Relaxed structures from a DFT study of an adlayer of Cp on Mo/Si-terminated tetragonal MoSi2(110)

They can include metastable forms and reference structures, such as a clean host or a free molecule. Learned potentials proposed many of the starting structures, and made any amorphous part.

A slab (C25H25Mo28Si56), relaxed in rev-vdW-DF2 with the first 42 atoms held:
134
Lattice="12.0174 0 0 -6.0044 10.4182 0 0 0 25" pbc="T T F"
Si 10.746 0.245 6
Mo 8.155 0.744 6
Si 5.564 1.243 6
Si 3.021 1.733 6
Mo 0.43 2.232 6
Si 9.857 2.732 6
Si 7.314 3.222 6
Mo 4.723 3.721 6
Si 2.132 4.22 6
Si -0.411 4.71 6
Mo -3.002 5.209 6
Si 6.424 5.708 6
Si 3.881 6.198 6
Mo 1.29 6.697 6
Si -1.301 7.197 6
Si -3.844 7.686 6
Mo 5.583 8.186 6
Si 2.992 8.685 6
Si 0.449 9.175 6
Mo -2.142 9.674 6
Si -4.733 10.173 6
Mo 0 0 8.274
Si 9.426 0.499 8.274
Si 6.884 0.989 8.274
Mo 4.293 1.488 8.274
Si 1.702 1.988 8.274
Si -0.841 2.477 8.274
Mo 8.585 2.977 8.274
Si 5.994 3.476 8.274
Si 3.451 3.966 8.274
Mo 0.86 4.465 8.274
Si -1.731 4.964 8.274
Si 7.744 5.454 8.274
Mo 5.153 5.953 8.274
Si 2.562 6.452 8.274
Si 0.019 6.942 8.274
Mo -2.572 7.441 8.274
Si 6.854 7.941 8.274
Si 4.312 8.431 8.274
Mo 1.721 8.93 8.274
Si -0.871 9.429 8.274
Si -3.413 9.919 8.274
Mo 8.164 0.751 10.513
Mo 0.433 2.232 10.528
Mo 4.718 3.725 10.521
Mo 9.008 5.208 10.518
Si 3.884 6.186 10.544
Si -1.333 7.2 10.53
Mo 5.577 8.181 10.517
Si 0.476 9.178 10.549
Si -4.753 10.179 10.52
Si 10.731 0.249 10.572
Si 5.575 1.253 10.564
Si 3.029 1.736 10.58
Si 9.861 2.728 10.566
Si 7.311 3.219 10.584
Si 2.13 4.214 10.596
Si -0.427 4.7 10.559
Si 6.431 5.696 10.569
Mo 1.291 6.679 10.569
Si -3.866 7.685 10.562
Si 3.005 8.68 10.557
Mo -2.133 9.663 10.568
Mo 12.009 0.009 12.749
Mo 4.322 1.482 12.736
Si -0.101 6.945 12.704
Mo 1.768 8.912 12.72
Si -3.543 9.924 12.714
Si 9.391 0.486 12.818
Si 6.97 0.954 12.836
Si -0.814 2.482 12.793
Mo 8.567 2.977 12.796
Si 5.956 3.451 12.81
Si 3.467 3.92 12.841
Mo 0.834 4.465 12.794
Si -1.825 4.979 12.796
Mo 5.195 5.913 12.756
Si 2.694 6.455 12.847
Mo -2.581 7.469 12.776
Si 6.791 7.926 12.798
Si 4.362 8.432 12.808
Si -0.726 9.458 12.83
Si 1.69 2.01 12.872
Si 7.776 5.475 12.854
C 0.596 6.186 14.45
C -2.806 9.218 14.473
C 1.817 7.051 14.637
C -1.594 10.11 14.578
H 4.184 0.793 14.771
H 4.695 6.162 14.792
H -0.365 6.587 14.836
H 1.627 8.159 14.79
H -3.746 9.627 14.913
H 10.951 0.754 15.004
C -0.091 0.265 15.131
C 8.163 3.03 15.118
C 0.922 4.885 15.088
C 5.533 5.491 15.111
C -2.419 7.941 15.116
H 7.662 4 15.159
H 6.399 1.683 15.496
H 1.167 2.123 15.492
H 0.132 4.228 15.458
H -3.158 7.233 15.492
C 7.463 1.863 15.646
H 4.398 3.6 15.6
H -1.783 3.751 15.617
H 6.982 7.122 15.64
C -0.714 9.463 15.569
C 9.498 2.95 15.677
C 2.59 6.392 15.703
C 0.952 1.086 15.753
H 5.182 8.649 15.773
C 5.165 4.319 15.88
C 2.079 5.141 15.921
C 6.584 6.139 15.875
C -1.228 8.23 15.881
C 5.902 9.455 15.913
H 0.212 9.891 15.944
H 3.46 6.82 16.198
C 8.331 1.131 16.436
C 9.588 1.808 16.47
H 2.472 4.426 16.642
H -0.8 7.551 16.621
C 1.54 0.365 16.773
C -5.13 9.51 16.877
H 8.116 0.197 16.956
C 5.943 4.273 17.023
C 6.827 5.4 17.022
H 10.454 1.505 17.056
H 2.366 0.697 17.404
H -4.891 8.728 17.597
H 5.921 3.492 17.782
H 7.561 5.63 17.794

A slab (C25H25Mo28Si56), relaxed in rev-vdW-DF2 with the first 42 atoms held:
134
Lattice="12.0174 0 0 -6.0044 10.4182 0 0 0 25" pbc="T T F"
Si 10.746 0.245 6
Mo 8.155 0.744 6
Si 5.564 1.243 6
Si 3.021 1.733 6
Mo 0.43 2.232 6
Si 9.857 2.732 6
Si 7.314 3.222 6
Mo 4.723 3.721 6
Si 2.132 4.22 6
Si -0.411 4.71 6
Mo -3.002 5.209 6
Si 6.424 5.708 6
Si 3.881 6.198 6
Mo 1.29 6.697 6
Si -1.301 7.197 6
Si -3.844 7.686 6
Mo 5.583 8.186 6
Si 2.992 8.685 6
Si 0.449 9.175 6
Mo -2.142 9.674 6
Si -4.733 10.173 6
Mo 0 0 8.274
Si 9.426 0.499 8.274
Si 6.884 0.989 8.274
Mo 4.293 1.488 8.274
Si 1.702 1.988 8.274
Si -0.841 2.477 8.274
Mo 8.585 2.977 8.274
Si 5.994 3.476 8.274
Si 3.451 3.966 8.274
Mo 0.86 4.465 8.274
Si -1.731 4.964 8.274
Si 7.744 5.454 8.274
Mo 5.153 5.953 8.274
Si 2.562 6.452 8.274
Si 0.019 6.942 8.274
Mo -2.572 7.441 8.274
Si 6.854 7.941 8.274
Si 4.312 8.431 8.274
Mo 1.721 8.93 8.274
Si -0.871 9.429 8.274
Si -3.413 9.919 8.274
Si 10.748 0.251 10.524
Mo 8.166 0.762 10.532
Si 5.568 1.254 10.547
Mo 0.43 2.256 10.537
Mo 4.73 3.715 10.549
Si 3.891 6.185 10.55
Mo 1.287 6.704 10.518
Mo 5.575 8.17 10.501
Si 0.468 9.173 10.517
Si -4.748 10.177 10.518
Si 3.014 1.735 10.601
Si 9.853 2.741 10.586
Si 7.322 3.219 10.6
Si 2.136 4.222 10.583
Si -0.408 4.718 10.569
Mo 9.009 5.182 10.563
Si 6.428 5.696 10.572
Si -1.307 7.202 10.568
Si -3.855 7.687 10.551
Si 3.002 8.675 10.559
Mo -2.145 9.696 10.551
Mo 11.998 0.003 12.66
Si 9.47 0.403 12.746
Si 6.877 0.919 12.739
Si 2.596 6.463 12.711
Mo -2.603 7.468 12.714
Si -0.766 9.416 12.735
Mo 4.296 1.452 12.784
Si -0.78 2.463 12.801
Si 5.925 3.465 12.843
Mo 0.839 4.512 12.792
Si -1.664 5.143 12.82
Si 7.723 5.59 12.83
Mo 5.157 5.931 12.783
Si 0.061 6.986 12.829
Si 6.778 7.972 12.787
Si 4.346 8.419 12.788
Mo 1.762 8.922 12.759
Si -3.542 9.907 12.786
Si 1.666 1.979 12.883
Si 3.443 3.909 12.86
Mo 8.557 2.829 13.149
C -1.541 10.148 14.498
C -2.741 9.232 14.551
H -2.536 8.123 14.739
H -0.583 9.778 14.949
H 1.685 5.522 15.034
C 4.021 0.997 15.127
C 9.157 1.695 15.094
C 7.74 1.859 15.127
C 9.756 2.982 15.147
H 4.335 6.957 15.072
H 2.167 7.364 15.063
H 9.68 0.748 15.191
C 7.464 3.256 15.19
C 8.71 3.949 15.212
C 0.835 4.845 15.19
C 5.049 6.134 15.19
H 7.029 1.043 15.266
H -1.197 3.179 15.253
H 6.486 3.716 15.336
C 2.032 8.434 15.253
H 8.837 5.016 15.359
H 4.727 1.718 15.549
C -3.695 9.87 15.472
H 6.933 7.341 15.577
H 2.03 3.027 15.704
H -0.789 6.366 15.656
H 4.197 8.998 15.678
C 2.783 0.697 15.806
H 3.542 4.568 15.841
H -4.636 9.433 15.804
C -0.281 5.443 15.928
C 6.288 6.515 15.876
C 1.185 3.656 15.956
C 4.511 5.036 15.998
H -0.102 8.242 15.979
C 3.145 9.07 15.964
C 0.863 8.732 16.081
H 2.293 1.36 16.512
C 0.346 3.541 17.04
C -0.557 4.666 17.028
C 5.363 4.784 17.049
C 6.472 5.704 16.97
C 1.239 9.535 17.135
C 2.663 9.736 17.065
H 7.308 5.743 17.669
H 0.358 2.751 17.792
H 5.217 4.036 17.828
H -1.342 4.848 17.764
H 3.252 10.321 17.772
H 0.584 9.907 17.923

A slab (C25H25Mo28Si56), relaxed in rev-vdW-DF2 with the first 42 atoms held:
134
Lattice="12.0174 0 0 -6.0044 10.4182 0 0 0 25" pbc="T T F"
Si 10.746 0.245 6
Mo 8.155 0.744 6
Si 5.564 1.243 6
Si 3.021 1.733 6
Mo 0.43 2.232 6
Si 9.857 2.732 6
Si 7.314 3.222 6
Mo 4.723 3.721 6
Si 2.132 4.22 6
Si -0.411 4.71 6
Mo -3.002 5.209 6
Si 6.424 5.708 6
Si 3.881 6.198 6
Mo 1.29 6.697 6
Si -1.301 7.197 6
Si -3.844 7.686 6
Mo 5.583 8.186 6
Si 2.992 8.685 6
Si 0.449 9.175 6
Mo -2.142 9.674 6
Si -4.733 10.173 6
Mo 0 0 8.274
Si 9.426 0.499 8.274
Si 6.884 0.989 8.274
Mo 4.293 1.488 8.274
Si 1.702 1.988 8.274
Si -0.841 2.477 8.274
Mo 8.585 2.977 8.274
Si 5.994 3.476 8.274
Si 3.451 3.966 8.274
Mo 0.86 4.465 8.274
Si -1.731 4.964 8.274
Si 7.744 5.454 8.274
Mo 5.153 5.953 8.274
Si 2.562 6.452 8.274
Si 0.019 6.942 8.274
Mo -2.572 7.441 8.274
Si 6.854 7.941 8.274
Si 4.312 8.431 8.274
Mo 1.721 8.93 8.274
Si -0.871 9.429 8.274
Si -3.413 9.919 8.274
Mo 8.165 0.752 10.513
Mo 0.434 2.233 10.527
Mo 4.718 3.726 10.521
Mo 9.009 5.209 10.519
Si 3.885 6.187 10.542
Si -1.332 7.2 10.53
Mo 5.578 8.181 10.516
Si 0.478 9.179 10.549
Si -4.752 10.18 10.519
Si 10.732 0.25 10.57
Si 5.577 1.254 10.565
Si 3.031 1.738 10.579
Si 9.861 2.728 10.567
Si 7.312 3.219 10.585
Si 2.131 4.215 10.597
Si -0.427 4.701 10.56
Si 6.433 5.697 10.569
Mo 1.292 6.68 10.568
Si -3.865 7.685 10.56
Si 3.006 8.681 10.558
Mo -2.132 9.664 10.567
Mo -0.004 0.011 12.748
Mo 4.322 1.482 12.737
Si -0.1 6.945 12.703
Mo 1.769 8.913 12.72
Si -3.54 9.924 12.712
Si 9.394 0.484 12.818
Si 6.973 0.956 12.846
Si -0.81 2.485 12.789
Mo 8.569 2.975 12.795
Si 5.959 3.453 12.811
Si 3.472 3.922 12.846
Mo 0.837 4.467 12.795
Si -1.825 4.977 12.801
Mo 5.196 5.916 12.755
Si 2.696 6.459 12.843
Mo -2.578 7.469 12.774
Si 6.795 7.928 12.793
Si 4.366 8.435 12.809
Si -0.725 9.461 12.828
Si 1.693 2.013 12.87
Si 7.776 5.475 12.86
C 0.6 6.189 14.45
C -2.806 9.214 14.472
C 1.819 7.059 14.631
C -1.601 10.114 14.576
H 4.171 0.796 14.769
H 4.711 6.188 14.8
H -0.361 6.588 14.836
H 1.627 8.166 14.785
H -3.749 9.612 14.911
H 10.987 0.763 14.989
C -0.052 0.283 15.129
C 8.202 2.989 15.129
C 0.932 4.89 15.088
C 5.557 5.525 15.109
C -2.407 7.939 15.114
H 7.758 3.985 15.177
H 6.357 1.745 15.48
H 1.191 2.154 15.477
H 0.144 4.236 15.466
H -3.137 7.222 15.489
C 7.429 1.857 15.634
H -1.702 3.568 15.646
H 4.44 3.634 15.635
H 7.008 7.165 15.593
C -0.713 9.474 15.562
C 0.982 1.118 15.745
C 9.523 2.823 15.703
C 2.599 6.403 15.695
C 6.625 6.18 15.84
H 5.232 8.67 15.789
C 5.212 4.357 15.892
C 2.093 5.151 15.916
C -1.217 8.237 15.876
C 5.947 9.481 15.922
H 0.211 9.91 15.932
H 3.468 6.836 16.187
C 8.245 1.069 16.427
C 9.537 1.67 16.482
H 2.491 4.438 16.637
H -0.782 7.562 16.616
C 1.574 0.411 16.774
H 7.971 0.147 16.941
C -5.088 9.552 16.888
C 6.021 4.319 17.015
C 6.903 5.447 16.983
H 10.378 1.306 17.071
H 2.395 0.755 17.404
H -4.844 8.778 17.616
H 7.656 5.685 17.735
H 6.022 3.541 17.778

A slab (C25H25Mo28Si56), relaxed in rev-vdW-DF2 with the first 42 atoms held:
134
Lattice="12.0174 0 0 -6.0044 10.4182 0 0 0 25" pbc="T T F"
Si 10.746 0.245 6
Mo 8.155 0.744 6
Si 5.564 1.243 6
Si 3.021 1.733 6
Mo 0.43 2.232 6
Si 9.857 2.732 6
Si 7.314 3.222 6
Mo 4.723 3.721 6
Si 2.132 4.22 6
Si -0.411 4.71 6
Mo -3.002 5.209 6
Si 6.424 5.708 6
Si 3.881 6.198 6
Mo 1.29 6.697 6
Si -1.301 7.197 6
Si -3.844 7.686 6
Mo 5.583 8.186 6
Si 2.992 8.685 6
Si 0.449 9.175 6
Mo -2.142 9.674 6
Si -4.733 10.173 6
Mo 0 0 8.274
Si 9.426 0.499 8.274
Si 6.884 0.989 8.274
Mo 4.293 1.488 8.274
Si 1.702 1.988 8.274
Si -0.841 2.477 8.274
Mo 8.585 2.977 8.274
Si 5.994 3.476 8.274
Si 3.451 3.966 8.274
Mo 0.86 4.465 8.274
Si -1.731 4.964 8.274
Si 7.744 5.454 8.274
Mo 5.153 5.953 8.274
Si 2.562 6.452 8.274
Si 0.019 6.942 8.274
Mo -2.572 7.441 8.274
Si 6.854 7.941 8.274
Si 4.312 8.431 8.274
Mo 1.721 8.93 8.274
Si -0.871 9.429 8.274
Si -3.413 9.919 8.274
Mo 8.168 0.746 10.532
Si 5.573 1.232 10.547
Si 3.037 1.704 10.549
Si 9.839 2.745 10.521
Mo 4.718 3.73 10.521
Mo 9.004 5.214 10.507
Mo 1.296 6.702 10.527
Mo 5.58 8.174 10.527
Mo -2.118 9.659 10.492
Si 10.763 0.24 10.58
Mo 0.439 2.245 10.57
Si 7.299 3.227 10.566
Si 2.132 4.217 10.584
Si -0.43 4.731 10.557
Si 6.415 5.714 10.573
Si 3.878 6.202 10.593
Si -1.294 7.199 10.559
Si -3.834 7.701 10.569
Si 3.004 8.686 10.589
Si 0.451 9.172 10.554
Si -4.709 10.165 10.594
Mo 0.034 0.004 12.744
Mo 4.329 1.458 12.698
Si -0.961 2.537 12.72
Si 9.436 0.513 12.84
Si 6.912 1.004 12.788
Si 1.828 1.897 12.837
Mo 8.562 3.008 12.765
Si 5.942 3.448 12.787
Si 3.451 3.912 12.819
Mo 0.822 4.469 12.768
Si -1.807 5.008 12.792
Si 7.729 5.479 12.769
Mo 5.146 5.932 12.829
Si 2.486 6.416 12.831
Si 0.034 6.948 12.81
Mo -2.575 7.426 12.767
Si 6.853 7.996 12.767
Mo 1.766 8.928 12.795
Si -0.88 9.424 12.77
Si 4.372 8.467 12.876
Si -3.362 9.883 13.204
C -0.031 2.975 14.457
C 0.835 1.762 14.65
H 0.279 0.82 14.913
H -1.046 2.939 14.915
C 0.73 4.127 15.016
H 1.347 9.496 14.963
C 8.343 3.218 15.132
H 7.281 3.477 15.057
H 3.952 6.157 15.123
C -3.146 8.008 15.1
C 2.129 8.72 15.114
C 4.983 5.771 15.159
H -3.965 7.291 15.186
C -3.328 9.479 15.245
H 0.185 4.977 15.432
C -1.814 7.708 15.428
C 1.895 2.196 15.589
H 4.558 3.585 15.614
H -2.9 5.281 15.604
H -1.416 6.703 15.554
H 0.842 6.922 15.602
H 3.881 10.082 15.582
H 8.103 1.035 15.657
H 6.002 7.717 15.655
H -4.266 9.843 15.676
C 8.632 1.969 15.826
C 1.821 3.549 15.77
C 9.17 4.216 15.807
C 5.131 4.48 15.847
C 5.933 6.647 15.841
C 1.727 7.509 15.829
C 3.338 9.165 15.804
C -2.057 9.951 15.789
C -1.162 8.915 15.858
H 4.197 0.563 16.043
H 2.641 1.55 16.029
H -0.142 8.98 16.223
H 2.492 4.134 16.399
C 9.594 2.194 16.792
C 9.915 3.598 16.79
C 6.089 4.594 16.829
C 6.6 5.935 16.817
C 2.62 7.263 16.849
C 3.614 8.297 16.839
H -1.377 4.076 17.449
H 10.018 1.447 17.464
H 6.445 3.794 17.478
H 7.373 6.319 17.483
H 2.596 6.421 17.541
H 4.447 8.37 17.536

A slab (C30H30Mo28Si56), relaxed in rev-vdW-DF2 with the first 42 atoms held:
144
Lattice="12.0174 0 0 -6.0044 10.4182 0 0 0 25" pbc="T T F"
Si 10.746 0.245 6
Mo 8.155 0.744 6
Si 5.564 1.243 6
Si 3.021 1.733 6
Mo 0.43 2.232 6
Si 9.857 2.732 6
Si 7.314 3.222 6
Mo 4.723 3.721 6
Si 2.132 4.22 6
Si -0.411 4.71 6
Mo -3.002 5.209 6
Si 6.424 5.708 6
Si 3.881 6.198 6
Mo 1.29 6.697 6
Si -1.301 7.197 6
Si -3.844 7.686 6
Mo 5.583 8.186 6
Si 2.992 8.685 6
Si 0.449 9.175 6
Mo -2.142 9.674 6
Si -4.733 10.173 6
Mo 0 0 8.274
Si 9.426 0.499 8.274
Si 6.884 0.989 8.274
Mo 4.293 1.488 8.274
Si 1.702 1.988 8.274
Si -0.841 2.477 8.274
Mo 8.585 2.977 8.274
Si 5.994 3.476 8.274
Si 3.451 3.966 8.274
Mo 0.86 4.465 8.274
Si -1.731 4.964 8.274
Si 7.744 5.454 8.274
Mo 5.153 5.953 8.274
Si 2.562 6.452 8.274
Si 0.019 6.942 8.274
Mo -2.572 7.441 8.274
Si 6.854 7.941 8.274
Si 4.312 8.431 8.274
Mo 1.721 8.93 8.274
Si -0.871 9.429 8.274
Si -3.413 9.919 8.274
Si 10.753 0.251 10.539
Mo 8.167 0.766 10.519
Si 5.562 1.255 10.531
Mo 4.727 3.719 10.536
Mo 1.29 6.701 10.526
Si -3.85 7.687 10.548
Mo 5.575 8.182 10.511
Si 0.47 9.171 10.514
Si -4.737 10.178 10.541
Si 3.011 1.736 10.606
Mo 0.429 2.241 10.556
Si 9.855 2.738 10.583
Si 7.322 3.224 10.583
Si 2.139 4.219 10.586
Si -0.404 4.712 10.574
Mo 9.012 5.181 10.552
Si 6.426 5.701 10.558
Si 3.874 6.189 10.557
Si -1.307 7.197 10.566
Si 3.002 8.675 10.555
Mo -2.149 9.696 10.56
Si 9.461 0.42 12.733
Si 6.873 0.942 12.689
Mo -2.603 7.444 12.71
Mo 1.731 8.943 12.747
Si -0.769 9.405 12.716
Mo 5.965 10.41 12.745
Mo 4.311 1.462 12.773
Si -0.785 2.468 12.82
Si 5.926 3.463 12.809
Mo 0.835 4.485 12.8
Si -1.668 5.12 12.823
Si 7.74 5.558 12.808
Mo 5.179 5.92 12.759
Si 2.564 6.474 12.776
Si 0.06 6.987 12.827
Si 6.793 7.933 12.766
Si 4.328 8.395 12.791
Si -3.531 9.896 12.846
Si 1.668 1.988 12.899
Si 3.457 3.911 12.864
Mo 8.55 2.867 13.127
C -1.451 10.098 14.436
C -2.666 9.236 14.652
H -5.326 9.804 14.726
H 4.708 6.681 14.755
H -2.469 8.12 14.762
H 1.447 5.533 14.856
H -0.514 9.654 14.897
H 2.651 9.52 15.021
C 4.23 0.979 15.093
H 6.934 1.128 15.128
C 9.084 1.706 15.103
C 7.678 1.913 15.07
C 7.422 3.31 15.146
H 9.598 0.754 15.217
C 9.705 2.984 15.179
C 8.68 3.971 15.209
C 0.642 4.856 15.185
C 5.312 5.857 15.179
C 5.761 10.221 15.152
H -1.252 3.172 15.318
H 6.444 3.776 15.268
H -1.016 6.402 15.331
C 1.831 8.839 15.274
H 4.991 1.692 15.419
H 8.829 5.032 15.366
H 3.03 6.921 15.382
H 4.73 8.262 15.589
H 3.64 4.447 15.737
H 7.181 7.029 15.671
H 0.496 1.816 15.793
C -0.504 5.546 15.771
C 2.25 7.549 15.801
C -3.373 9.847 15.781
C 4.934 9.283 15.881
C 3.131 0.692 15.981
C -0.1 0.944 16.024
C 4.605 4.882 15.988
C 6.472 6.251 15.956
H 1.962 3.297 16.129
C 1.077 3.926 16.208
C 0.884 9.331 16.282
H -4.176 9.384 16.35
H 0.505 10.342 16.398
H 2.778 1.379 16.75
C -0.745 5.028 17.029
C 1.59 7.273 16.979
C 6.479 5.528 17.134
C 4.561 9.854 17.085
C 11.181 0.731 17.174
C 5.32 4.676 17.154
C 0.239 4.023 17.303
C 0.742 8.38 17.277
H 1.697 6.366 17.571
H -1.535 5.342 17.713
H 3.924 9.389 17.837
H 7.225 5.595 17.925
H 11.068 1.427 18.004
H 5.043 4.004 17.967
H 0.321 3.45 18.226
H 0.121 8.484 18.167

A slab (C30H30Mo28Si56), relaxed in rev-vdW-DF2 with the first 42 atoms held:
144
Lattice="12.0174 0 0 -6.0044 10.4182 0 0 0 25" pbc="T T F"
Si 10.746 0.245 6
Mo 8.155 0.744 6
Si 5.564 1.243 6
Si 3.021 1.733 6
Mo 0.43 2.232 6
Si 9.857 2.732 6
Si 7.314 3.222 6
Mo 4.723 3.721 6
Si 2.132 4.22 6
Si -0.411 4.71 6
Mo -3.002 5.209 6
Si 6.424 5.708 6
Si 3.881 6.198 6
Mo 1.29 6.697 6
Si -1.301 7.197 6
Si -3.844 7.686 6
Mo 5.583 8.186 6
Si 2.992 8.685 6
Si 0.449 9.175 6
Mo -2.142 9.674 6
Si -4.733 10.173 6
Mo 0 0 8.274
Si 9.426 0.499 8.274
Si 6.884 0.989 8.274
Mo 4.293 1.488 8.274
Si 1.702 1.988 8.274
Si -0.841 2.477 8.274
Mo 8.585 2.977 8.274
Si 5.994 3.476 8.274
Si 3.451 3.966 8.274
Mo 0.86 4.465 8.274
Si -1.731 4.964 8.274
Si 7.744 5.454 8.274
Mo 5.153 5.953 8.274
Si 2.562 6.452 8.274
Si 0.019 6.942 8.274
Mo -2.572 7.441 8.274
Si 6.854 7.941 8.274
Si 4.312 8.431 8.274
Mo 1.721 8.93 8.274
Si -0.871 9.429 8.274
Si -3.413 9.919 8.274
Mo 0.417 2.235 10.538
Mo 4.736 3.724 10.535
Si -0.404 4.706 10.536
Mo 9.014 5.187 10.542
Mo 1.301 6.697 10.51
Mo 5.583 8.182 10.53
Si 0.474 9.161 10.507
Si 10.742 0.252 10.557
Mo 8.15 0.771 10.556
Si 5.545 1.249 10.552
Si 3.006 1.735 10.566
Si 9.852 2.74 10.57
Si 7.319 3.233 10.582
Si 2.141 4.215 10.567
Si 6.423 5.708 10.571
Si 3.888 6.193 10.56
Si -1.289 7.186 10.554
Si -3.846 7.694 10.585
Si 3.009 8.683 10.559
Mo -2.161 9.665 10.562
Si -4.748 10.177 10.553
Mo 4.275 1.484 12.72
Si -1.642 5.073 12.741
Si 2.544 6.467 12.743
Si -0.784 9.337 12.68
Mo 11.937 0.004 12.775
Si 9.418 0.451 12.769
Si 6.795 0.916 12.773
Si -0.777 2.493 12.817
Si 5.902 3.465 12.84
Si 3.465 3.924 12.81
Mo 0.887 4.465 12.759
Si 7.735 5.569 12.785
Mo 5.168 5.938 12.794
Si 0.119 6.903 12.807
Mo -2.548 7.438 12.766
Si 6.824 7.959 12.839
Si 4.344 8.392 12.811
Mo 1.708 8.938 12.762
Si 1.639 2.001 12.853
Si -3.551 10.004 12.873
Mo 8.675 3.085 13.145
C -1.665 8.972 14.391
C -2.512 10.198 14.601
H 4.084 0.751 14.745
H -0.624 9.095 14.828
H 2.51 9.457 14.857
H 6.515 9.484 14.946
H 2.188 5.21 14.958
H 4.106 6.307 15.009
C 9.926 2.83 15.118
C 8.051 4.171 15.11
C 9.472 4.175 15.056
C 1.341 4.534 15.143
H -1.899 5.043 15.149
C -2.348 7.861 15.093
C 8.79 1.979 15.223
H -1.057 2.515 15.247
C 7.632 2.811 15.211
H 7.415 5.047 15.232
C 5.058 5.793 15.227
C 1.535 9.08 15.214
C 5.601 10.051 15.175
H 8.819 0.913 15.436
H 6.603 2.507 15.367
H 4.182 8.299 15.399
H -1.778 7.012 15.47
H 6.415 0.607 15.551
H 2.545 2.677 15.68
H 4.245 3.722 15.659
H -0.114 6.149 15.716
H 6.28 7.594 15.846
C 4.526 9.261 15.769
C -3.358 9.857 15.761
H 2.233 7.066 15.947
C 0.656 10.025 15.898
H 0.547 1.481 15.997
C 1.76 3.382 15.955
C 4.9 4.533 15.959
C 0.312 5.181 15.957
C -3.28 8.514 15.994
C -0.194 0.705 16.124
C 5.986 6.573 16.052
C 1.59 7.932 16.088
H 2.018 0.137 16.304
H -3.815 7.991 16.785
C 4.13 9.838 16.956
C 1.051 3.376 17.131
C 0.13 4.48 17.123
C 5.667 4.565 17.096
C 0.197 9.45 17.072
C 10.948 0.584 17.178
C 6.35 5.835 17.152
C 0.775 8.148 17.186
H 3.347 9.465 17.614
H 5.753 3.769 17.836
H -0.49 9.908 17.782
H 1.149 2.647 17.936
H -0.564 4.73 17.927
H 7.028 6.15 17.946
H 10.869 1.257 18.032
H 0.618 7.449 18.006

A slab (C30H30Mo28Si56), relaxed in rev-vdW-DF2 with the first 42 atoms held:
144
Lattice="12.0174 0 0 -6.0044 10.4182 0 0 0 25" pbc="T T F"
Si 10.746 0.245 6
Mo 8.155 0.744 6
Si 5.564 1.243 6
Si 3.021 1.733 6
Mo 0.43 2.232 6
Si 9.857 2.732 6
Si 7.314 3.222 6
Mo 4.723 3.721 6
Si 2.132 4.22 6
Si -0.411 4.71 6
Mo -3.002 5.209 6
Si 6.424 5.708 6
Si 3.881 6.198 6
Mo 1.29 6.697 6
Si -1.301 7.197 6
Si -3.844 7.686 6
Mo 5.583 8.186 6
Si 2.992 8.685 6
Si 0.449 9.175 6
Mo -2.142 9.674 6
Si -4.733 10.173 6
Mo 0 0 8.274
Si 9.426 0.499 8.274
Si 6.884 0.989 8.274
Mo 4.293 1.488 8.274
Si 1.702 1.988 8.274
Si -0.841 2.477 8.274
Mo 8.585 2.977 8.274
Si 5.994 3.476 8.274
Si 3.451 3.966 8.274
Mo 0.86 4.465 8.274
Si -1.731 4.964 8.274
Si 7.744 5.454 8.274
Mo 5.153 5.953 8.274
Si 2.562 6.452 8.274
Si 0.019 6.942 8.274
Mo -2.572 7.441 8.274
Si 6.854 7.941 8.274
Si 4.312 8.431 8.274
Mo 1.721 8.93 8.274
Si -0.871 9.429 8.274
Si -3.413 9.919 8.274
Si 10.747 0.252 10.547
Mo 8.151 0.758 10.544
Si 5.548 1.251 10.543
Mo 0.416 2.241 10.544
Mo 4.729 3.727 10.521
Mo 1.303 6.694 10.51
Mo 5.584 8.191 10.525
Si 0.473 9.157 10.515
Si -4.738 10.183 10.534
Si 3.007 1.747 10.559
Si 9.837 2.734 10.592
Si 7.313 3.218 10.584
Si 2.143 4.218 10.568
Si -0.413 4.705 10.565
Mo 9.013 5.191 10.564
Si 6.43 5.707 10.558
Si 3.89 6.195 10.556
Si -1.298 7.184 10.553
Si -3.845 7.699 10.585
Si 3.008 8.675 10.563
Mo -2.148 9.67 10.558
Si 6.795 0.888 12.747
Mo 4.285 1.496 12.706
Si -0.779 9.316 12.713
Mo 11.983 0.019 12.752
Si 9.443 0.409 12.751
Si 1.654 2.033 12.85
Si -0.803 2.488 12.818
Si 5.909 3.457 12.809
Si 3.459 3.936 12.835
Mo 0.85 4.472 12.763
Si -1.654 5.122 12.845
Si 7.746 5.571 12.807
Mo 5.186 5.936 12.763
Si 2.577 6.437 12.755
Si 0.108 6.919 12.766
Mo -2.587 7.469 12.777
Si 6.815 7.967 12.828
Si 4.35 8.421 12.815
Mo 1.72 8.901 12.766
Si -3.497 10.044 12.812
Mo 8.493 2.843 13.131
C -1.701 8.992 14.453
C -2.366 10.339 14.587
H 4.33 0.831 14.686
H 4.53 6.565 14.747
H -5.348 9.828 14.76
H 1.714 5.389 14.93
H -0.684 8.919 14.959
H 2.511 9.61 15.049
C 9.029 1.721 15.113
C 7.618 1.901 15.07
C 7.336 3.294 15.127
C -2.622 8.047 15.138
C 5.707 10.22 15.142
H 9.56 0.781 15.244
H 6.878 1.114 15.156
C 9.627 3.014 15.177
C 8.581 3.981 15.195
C 0.833 4.8 15.205
C 5.14 5.74 15.165
H -0.604 6.518 15.202
H -1.336 3.225 15.322
H 6.346 3.731 15.251
H 8.707 5.046 15.35
C 1.715 8.9 15.291
H -2.292 7.077 15.507
H 4.75 8.219 15.538
H 3.498 4.257 15.62
H 3.017 7.072 15.563
C -0.297 5.589 15.671
H 6.96 6.925 15.738
C -3.327 10.195 15.667
H 0.337 1.841 15.809
C 4.899 9.245 15.849
C 4.43 4.726 15.922
C 2.177 7.667 15.902
C -0.211 0.935 16.03
C 6.262 6.136 15.997
C -3.48 8.86 15.958
H 2.121 0.592 16.123
C 0.667 9.371 16.209
H 0.153 10.33 16.201
H 1.897 3.13 16.296
C 1.068 3.836 16.263
H -4.157 8.475 16.721
C -0.729 5.104 16.89
C 5.105 4.502 17.106
C 1.467 7.406 17.057
C 4.496 9.783 17.056
C 11.071 0.679 17.171
C 6.247 5.381 17.152
C 0.533 8.466 17.25
C 0.126 4.014 17.259
H -1.548 5.498 17.494
H 1.603 6.541 17.703
H 3.866 9.289 17.795
H 4.819 3.795 17.884
H 10.922 1.358 18.009
H 6.967 5.435 17.968
H -0.162 8.561 18.083
H 0.054 3.438 18.181
